Relaxed structures from a DFT study of a 3-layer stack of WSi2N4 in AbBcBbA CaAbAaC AcCbCcA stacking; sites lettered from the bottom, anions in capitals

They can include metastable forms, forms that only their symmetry keeps from distorting, and reference structures, such as a clean host or a free molecule. Many lattices were held, and may come from another functional.

A free-standing sheet (12 N, 6 Si and 3 W atoms), relaxed in r2SCAN+rVV10:
21
Lattice="2.5073 -1.4476 0 2.5073 1.4476 0 0 0 42" pbc="T T F"
N 0 0 7.602
Si 1.672 0 8.094
N 1.672 0 9.828
W 3.343 0 11.084
N 1.672 0 12.339
Si 1.672 0 14.072
N 0 0 14.562
N 3.343 0 17.556
Si 0 0 18.045
N 0 0 19.778
W 1.672 0 21.034
N 0 0 22.289
Si 0 0 24.023
N 3.343 0 24.51
N 0 0 27.406
Si 3.343 0 27.894
N 3.343 0 29.627
W 1.672 0 30.883
N 3.343 0 32.138
Si 3.343 0 33.872
N 0 0 34.364

A free-standing sheet (12 N, 6 Si and 3 W atoms), relaxed in rev-vdW-DF2:
21
Lattice="2.5192 -1.4544 0 2.5192 1.4544 0 0 0 42" pbc="T T F"
N 0 0 7.547
Si 1.679 0 8.045
N 1.679 0 9.789
W 3.359 0 11.045
N 1.679 0 12.301
Si 1.679 0 14.045
N 0 0 14.543
N 3.359 0 17.54
Si 0 0 18.036
N 0 0 19.78
W 1.679 0 21.036
N 0 0 22.292
Si 0 0 24.037
N 3.359 0 24.531
N 0 0 27.423
Si 3.359 0 27.918
N 3.359 0 29.663
W 1.679 0 30.918
N 3.359 0 32.174
Si 3.359 0 33.919
N 0 0 34.417

A free-standing sheet (12 N, 6 Si and 3 W atoms), relaxed in optB86b-vdW:
21
Lattice="2.5187 -1.4542 0 2.5187 1.4542 0 0 0 42" pbc="T T F"
N 0 0 7.544
Si 1.679 0 8.044
N 1.679 0 9.789
W 3.358 0 11.045
N 1.679 0 12.301
Si 1.679 0 14.046
N 0 0 14.546
N 3.358 0 17.536
Si 0 0 18.035
N 0 0 19.78
W 1.679 0 21.036
N 0 0 22.292
Si 0 0 24.037
N 3.358 0 24.534
N 0 0 27.42
Si 3.358 0 27.918
N 3.358 0 29.662
W 1.679 0 30.919
N 3.358 0 32.175
Si 3.358 0 33.92
N 0 0 34.42

A free-standing sheet (12 N, 6 Si and 3 W atoms), relaxed in LDA:
21
Lattice="2.4984 -1.4425 0 2.4984 1.4425 0 0 0 42" pbc="T T F"
N 0 0 7.658
Si 1.666 0 8.149
N 1.666 0 9.881
W 3.331 0 11.123
N 1.666 0 12.365
Si 1.666 0 14.097
N 0 0 14.587
N 3.331 0 17.588
Si 0 0 18.077
N 0 0 19.81
W 1.666 0 21.051
N 0 0 22.293
Si 0 0 24.026
N 3.331 0 24.513
N 0 0 27.364
Si 3.331 0 27.851
N 3.331 0 29.584
W 1.666 0 30.826
N 3.331 0 32.067
Si 3.331 0 33.8
N 0 0 34.291
